Relaxed structures: Pm-3m LaB6(111) on P6/mmm YCu5(0001)

3 cells of LaB6(111) on 4 of YCu5(0001), with [11-2] along [11-20]; the film is strained by −1.7% and −1.7% in the plane and +1.0% along its normal. The learned potential PET-MAD placed the film on the substrate, for up to three pairs of terminations. DFT then relaxed up to 6 Å on each side of the interface, with the rest of the substrate held and the rest of the film rigid, and the same atoms of each slab alone.

The interface (90 B, 60 Cu, 15 La and 12 Y atoms), relaxed in r2SCAN+rVV10:
177
Lattice="9.9897 0 0 -4.9949 8.6514 0 0 0 35.84" pbc="T T F"
Cu 2.493 0.002 6.793
Cu 7.488 0.002 6.793
Cu 1.243 2.161 6.792
Cu 3.744 2.163 6.794
Cu 6.238 2.161 6.792
Cu 8.739 2.163 6.794
Cu -0.004 4.327 6.793
Cu 4.991 4.327 6.793
Cu -1.254 6.487 6.792
Cu 1.246 6.488 6.794
Cu 3.741 6.487 6.792
Cu 6.241 6.488 6.794
Y 4.994 0 8.665
Y 9.989 0 8.665
Cu 2.496 1.444 8.738
Cu 7.491 1.444 8.738
Cu 0.001 2.885 8.737
Cu 4.996 2.885 8.737
Y -2.498 4.326 8.665
Y 2.497 4.326 8.665
Cu -0.002 5.77 8.738
Cu 4.993 5.77 8.738
Cu -2.496 7.211 8.737
Cu 2.499 7.211 8.737
Cu 2.494 0 10.721
Cu 7.489 0 10.721
Cu 1.248 2.163 10.723
Cu 3.745 2.162 10.721
Cu 6.242 2.163 10.723
Cu 8.74 2.162 10.721
Cu -0.003 4.326 10.721
Cu 4.992 4.326 10.721
Cu -1.25 6.489 10.723
Cu 1.248 6.487 10.721
Cu 3.745 6.489 10.723
Cu 6.243 6.487 10.721
Y 7.467 4.283 12.591
Y 2.469 4.37 12.586
Y -4.943 8.65 12.587
Y 4.994 0 12.662
Cu 0.001 2.881 12.739
Cu -0.06 5.784 12.75
Cu 4.991 5.768 12.74
Cu -2.455 7.166 12.75
Cu 7.508 1.384 12.752
Cu 2.535 1.485 12.753
Cu 4.936 2.869 12.752
Cu 2.515 7.265 12.753
Cu 6.225 2.132 14.695
Cu -1.234 2.154 14.722
Cu 1.248 2.177 14.731
Cu -0.014 4.315 14.724
Cu 4.979 4.334 14.722
Cu 1.234 6.51 14.693
Cu 3.759 6.496 14.731
Cu 6.241 6.471 14.724
Cu -2.472 8.65 14.693
Cu 7.437 -0.001 14.845
Cu 3.773 2.114 14.845
Cu -1.226 6.528 14.839
Y 7.469 4.285 16.181
Y 2.476 4.355 16.196
Y -4.958 8.647 16.197
Cu 2.433 1.429 16.802
Cu 7.516 1.496 16.806
Cu 5.03 2.931 16.806
Cu 0.044 5.718 16.804
Cu 2.519 7.147 16.802
Cu -2.562 7.223 16.805
Y 4.995 -0.001 16.919
Cu -0.02 2.896 17.414
Cu 5.013 5.757 17.413
B 2.654 0.004 18.43
B 6.17 2.034 18.437
B 1.175 6.625 18.43
B 1.154 0.863 18.514
B 7.666 2.902 18.501
B 6.173 3.763 18.501
B 1.177 4.898 18.513
B 2.669 5.756 18.515
B -3.837 7.793 18.514
La 8.358 0.003 19.235
La 3.317 2.913 19.236
La -1.677 5.745 19.233
B 3.974 0.004 19.5
B 5.513 0.894 19.507
B 0.514 7.768 19.499
B 0.515 1.988 19.568
B -1.032 2.894 19.568
B 0.524 3.782 19.569
B 5.52 4.877 19.567
B 3.962 5.766 19.569
B 5.513 6.669 19.569
B 6.006 -0.001 20.957
B 4.493 0.875 20.957
B -0.501 2.017 21.002
B 1.009 2.887 21.003
B -0.503 3.758 21.003
B 4.493 4.901 21.002
B 6.005 5.765 21.002
B 4.497 6.644 21.003
B -0.503 7.782 20.958
La 1.659 0.006 21.399
La 6.664 2.891 21.394
La 1.669 5.766 21.398
B 7.313 0.002 21.987
B 8.827 0.879 22.001
B 3.842 2.009 21.987
B 2.324 2.885 22.004
B 3.838 3.76 22.001
B -1.155 4.9 22.003
B -2.67 5.77 22.002
B -1.156 6.652 21.985
B 3.839 7.782 22.004
B 9.335 0.011 23.433
B 7.812 0.878 23.429
B 2.839 2.007 23.429
B 4.347 2.888 23.429
B 2.827 3.759 23.433
B -2.159 4.901 23.432
B -0.648 5.786 23.428
B -2.165 6.652 23.428
B 2.825 7.783 23.429
La 4.999 0.007 23.94
La 0.004 2.891 23.94
La 4.999 5.775 23.94
B 0.679 0.019 24.418
B 2.173 0.859 24.418
B 7.149 2.027 24.418
B 5.674 2.903 24.418
B 7.168 3.742 24.418
B 2.154 4.911 24.418
B 0.679 5.787 24.418
B 2.173 6.626 24.418
B -2.841 7.795 24.418
B 2.67 0.004 25.874
B 1.168 0.876 25.873
B 6.158 2.022 25.872
B 7.665 2.888 25.874
B 6.163 3.76 25.873
B 1.164 4.906 25.872
B 2.67 5.772 25.874
B 1.168 6.644 25.873
B -3.831 7.79 25.872
La 8.331 0.002 26.335
La 3.336 2.886 26.335
La -1.659 5.77 26.335
B 4.003 0.003 26.866
B 5.492 0.868 26.864
B 0.502 2.029 26.864
B -0.992 2.887 26.866
B 0.497 3.752 26.864
B 5.497 4.913 26.864
B 4.003 5.77 26.866
B 5.492 6.636 26.864
B 0.502 7.797 26.864
B 5.983 0.007 28.344
B 4.507 0.854 28.348
B -0.486 2.035 28.345
B 0.988 2.891 28.344
B -0.488 3.738 28.348
B 4.508 4.919 28.345
B 5.983 5.774 28.344
B 4.507 6.621 28.348
B -0.486 7.803 28.345
La 1.663 0 28.695
La 6.658 2.884 28.695
La 1.663 5.768 28.695
B 7.404 0.006 29.117
B 8.795 0.804 29.123
B 3.795 2.087 29.12
B 2.409 2.89 29.117
B 3.8 3.688 29.123
B -1.2 4.971 29.12
B -2.586 5.774 29.117
B -1.195 6.572 29.123
B 3.795 7.854 29.12

The strained slab of Pm-3m LaB6(111) alone (90 B and 15 La atoms), relaxed in r2SCAN+rVV10:
105
Lattice="9.9897 0 0 -4.9949 8.6514 0 0 0 24" pbc="T T F"
B 2.603 0.007 6.752
B 1.208 0.81 6.752
B 6.205 2.085 6.757
B 7.598 2.89 6.752
B 6.203 3.694 6.752
B 1.21 4.969 6.757
B 2.603 5.774 6.752
B 1.209 6.578 6.752
B -3.785 7.853 6.757
La 8.331 0.001 7.221
La 3.336 2.885 7.221
La -1.659 5.769 7.221
B 4.004 0.006 7.582
B 5.504 0.872 7.587
B 0.508 2.023 7.581
B -0.991 2.89 7.582
B 0.509 3.756 7.587
B 5.502 4.907 7.581
B 4.004 5.774 7.582
B 5.504 6.64 7.587
B 0.508 7.791 7.581
B 6.011 0.001 9.043
B 4.498 0.878 9.043
B -0.498 2.015 9.041
B 1.017 2.885 9.043
B -0.497 3.762 9.043
B 4.496 4.899 9.041
B 6.011 5.769 9.043
B 4.498 6.645 9.043
B -0.499 7.782 9.041
La 1.675 0.008 9.579
La 6.67 2.892 9.579
La 1.675 5.776 9.579
B 7.318 0.001 10.061
B 8.836 0.882 10.062
B 3.846 2.01 10.061
B 2.323 2.884 10.061
B 3.842 3.766 10.062
B -1.149 4.894 10.061
B -2.671 5.768 10.061
B -1.153 6.649 10.062
B 3.845 7.778 10.061
B 9.343 0.008 11.496
B 7.822 0.876 11.496
B 2.836 2.01 11.495
B 4.348 2.892 11.496
B 2.827 3.76 11.496
B -2.159 4.894 11.495
B -0.647 5.776 11.496
B -2.168 6.644 11.496
B 2.836 7.778 11.495
La 5.002 0.003 12.014
La 0.007 2.887 12.014
La 5.002 5.771 12.014
B 0.682 0.015 12.492
B 2.176 0.855 12.492
B 7.152 2.023 12.492
B 5.677 2.899 12.492
B 7.171 3.738 12.492
B 2.157 4.907 12.492
B 0.682 5.783 12.492
B 2.176 6.622 12.492
B -2.838 7.791 12.492
B 2.673 0 13.948
B 1.171 0.872 13.947
B 6.161 2.018 13.947
B 7.668 2.884 13.948
B 6.165 3.756 13.947
B 1.166 4.902 13.947
B 2.673 5.768 13.948
B 1.171 6.64 13.947
B -3.829 7.786 13.947
La 3.338 2.882 14.41
La -1.656 5.766 14.41
La 3.339 8.649 14.41
B 5.495 0.864 14.938
B 0.505 2.025 14.939
B -0.989 2.882 14.94
B 0.5 3.748 14.938
B 5.499 4.909 14.939
B 4.005 5.766 14.94
B 5.495 6.631 14.938
B 0.505 7.793 14.939
B -0.99 8.65 14.94
B 5.986 0.003 16.419
B 4.51 0.85 16.423
B -0.484 2.031 16.419
B 0.991 2.887 16.419
B -0.485 3.733 16.423
B 4.511 4.915 16.419
B 5.985 5.77 16.419
B 4.51 6.617 16.423
B -0.484 7.799 16.419
La 6.66 2.88 16.77
La 1.666 5.764 16.77
La -3.329 8.647 16.77
B 7.406 0.002 17.191
B 8.798 0.8 17.197
B 3.798 2.083 17.194
B 2.412 2.886 17.191
B 3.803 3.684 17.197
B -1.197 4.967 17.194
B -2.583 5.77 17.191
B -1.192 6.568 17.197
B 3.798 7.85 17.194

The interface (90 B, 60 Cu, 15 La and 12 Y atoms), relaxed in r2SCAN+rVV10:
177
Lattice="9.9897 0 0 -4.9949 8.6514 0 0 0 35.84" pbc="T T F"
Cu 2.495 1.444 6.818
Cu 7.49 1.444 6.818
Cu 0 2.886 6.818
Cu 4.995 2.886 6.818
Cu -0.002 5.769 6.818
Cu 4.993 5.769 6.818
Cu -2.497 7.211 6.818
Cu 2.498 7.211 6.818
Y 4.992 0.001 7.046
Y 9.987 0.001 7.046
Y 2.494 4.327 7.046
Y 7.489 4.327 7.046
Cu 2.497 0 8.832
Cu 7.492 0 8.832
Cu -1.249 2.163 8.833
Cu 1.25 2.164 8.834
Cu 3.746 2.163 8.833
Cu 6.245 2.164 8.834
Cu 0 4.326 8.832
Cu 4.995 4.326 8.832
Cu -3.746 6.489 8.833
Cu -1.247 6.49 8.834
Cu 1.249 6.489 8.833
Cu 3.747 6.49 8.834
Cu 2.498 1.443 10.833
Cu 7.493 1.443 10.833
Cu 0 2.884 10.834
Cu 4.995 2.884 10.834
Cu 0.001 5.768 10.833
Cu 4.996 5.768 10.833
Cu -2.497 7.21 10.834
Cu 2.497 7.21 10.834
Y 0 0.001 10.883
Y 4.995 0.001 10.883
Y -2.498 4.327 10.883
Y 2.497 4.327 10.883
Cu 2.501 0.006 12.847
Cu 6.234 2.146 12.849
Cu -1.245 2.158 12.802
Cu 3.74 2.164 12.848
Cu 0.017 4.328 12.848
Cu 4.989 4.327 12.802
Cu -3.752 6.504 12.848
Cu -1.245 6.494 12.809
Cu 1.253 6.494 12.848
Cu 2.502 8.647 12.848
Cu 1.249 2.154 12.852
Cu 3.739 6.484 12.852
Cu 7.573 1.453 14.825
Cu -0.052 2.829 14.822
Cu 4.966 2.959 14.826
Y -2.494 4.331 14.77
Cu 4.974 5.694 14.822
Cu -0.041 5.828 14.829
Cu -2.422 7.204 14.828
Y 5.004 0.013 14.924
Cu 2.507 1.442 14.876
Y 2.488 4.33 14.909
Cu 2.496 7.217 14.876
Y -4.985 8.645 14.906
Cu 6.386 2.408 16.66
Cu -0.282 4.321 16.664
Cu 6.383 6.241 16.662
Cu 7.205 0.041 16.813
Cu 3.929 1.933 16.813
Cu 1.359 2.441 16.812
Cu 1.366 6.204 16.812
Cu 3.937 6.725 16.813
Cu -2.802 8.609 16.812
Cu -1.182 2.049 17.071
Cu 4.867 4.326 17.073
Cu -1.185 6.596 17.086
B 5.339 0.587 18.425
B 1.82 4.321 18.407
B 5.334 8.059 18.406
B 6.828 1.418 18.46
B 5.311 2.292 18.46
B 0.353 3.452 18.475
B 0.352 5.197 18.462
B 5.317 6.354 18.476
B -3.162 7.226 18.462
La 7.493 4.321 19.082
La 2.498 1.438 19.258
La 2.5 7.205 19.258
B -0.322 0.558 19.455
B 8.14 1.445 19.487
B -0.324 2.328 19.5
B 4.678 3.442 19.488
B 3.147 4.323 19.455
B 4.683 5.205 19.5
B -0.325 6.32 19.489
B -1.851 7.202 19.488
B -0.318 8.092 19.468
B 8.662 0.557 20.933
B 0.177 1.421 20.936
B 8.654 2.306 20.938
B 3.647 3.453 20.933
B 5.168 4.315 20.938
B 3.648 5.188 20.936
B -1.335 6.335 20.936
B 0.178 7.209 20.933
B -1.33 8.082 20.933
La 5.833 1.446 21.374
La 0.822 4.318 21.368
La 5.833 7.193 21.368
B -1.989 3.444 21.948
B 6.48 4.318 21.948
B -1.993 5.197 21.944
B 3.009 0.561 21.959
B 1.483 1.432 21.961
B 2.999 2.316 21.955
B 3.006 6.325 21.961
B 1.484 7.204 21.959
B 3.005 8.08 21.955
B 1.999 0.561 23.389
B 3.512 1.444 23.387
B 1.988 2.311 23.389
B 6.994 3.446 23.382
B -1.485 4.327 23.381
B 6.985 5.196 23.381
B 1.998 6.33 23.389
B 3.511 7.21 23.388
B 1.99 8.081 23.387
La -0.83 1.44 23.897
La 4.165 4.324 23.897
La -0.83 7.207 23.897
B 6.315 0.576 24.375
B 4.84 1.452 24.375
B 6.334 2.291 24.375
B 1.32 3.46 24.375
B -0.155 4.336 24.375
B 1.339 5.175 24.375
B 6.315 6.343 24.375
B 4.84 7.219 24.375
B -3.656 8.059 24.375
B 5.324 0.571 25.829
B 6.831 1.436 25.831
B 5.328 2.309 25.83
B 0.329 3.455 25.829
B 1.836 4.32 25.831
B 0.334 5.192 25.83
B 5.324 6.338 25.829
B -3.159 7.204 25.831
B -4.661 8.076 25.83
La 2.502 1.435 26.292
La -2.493 4.318 26.292
La 2.502 7.202 26.292
B -0.332 0.578 26.821
B 8.163 1.435 26.823
B -0.337 2.3 26.821
B 4.663 3.462 26.821
B 3.168 4.319 26.823
B 4.658 5.184 26.821
B -0.332 6.346 26.821
B -1.827 7.203 26.823
B -0.337 8.068 26.821
B 8.669 0.584 28.302
B 0.154 1.439 28.301
B 8.667 2.286 28.305
B 3.674 3.467 28.302
B 5.149 4.323 28.301
B 3.673 5.17 28.305
B -1.321 6.351 28.302
B 0.154 7.207 28.301
B -1.322 8.054 28.305
La 5.824 1.433 28.652
La 0.829 4.316 28.652
La 5.824 7.2 28.652
B 2.961 0.635 29.077
B 1.575 1.438 29.074
B 2.966 2.236 29.08
B 7.956 3.519 29.077
B 6.57 4.322 29.074
B -2.029 5.12 29.08
B 2.961 6.403 29.077
B 1.575 7.206 29.074
B 2.966 8.004 29.08
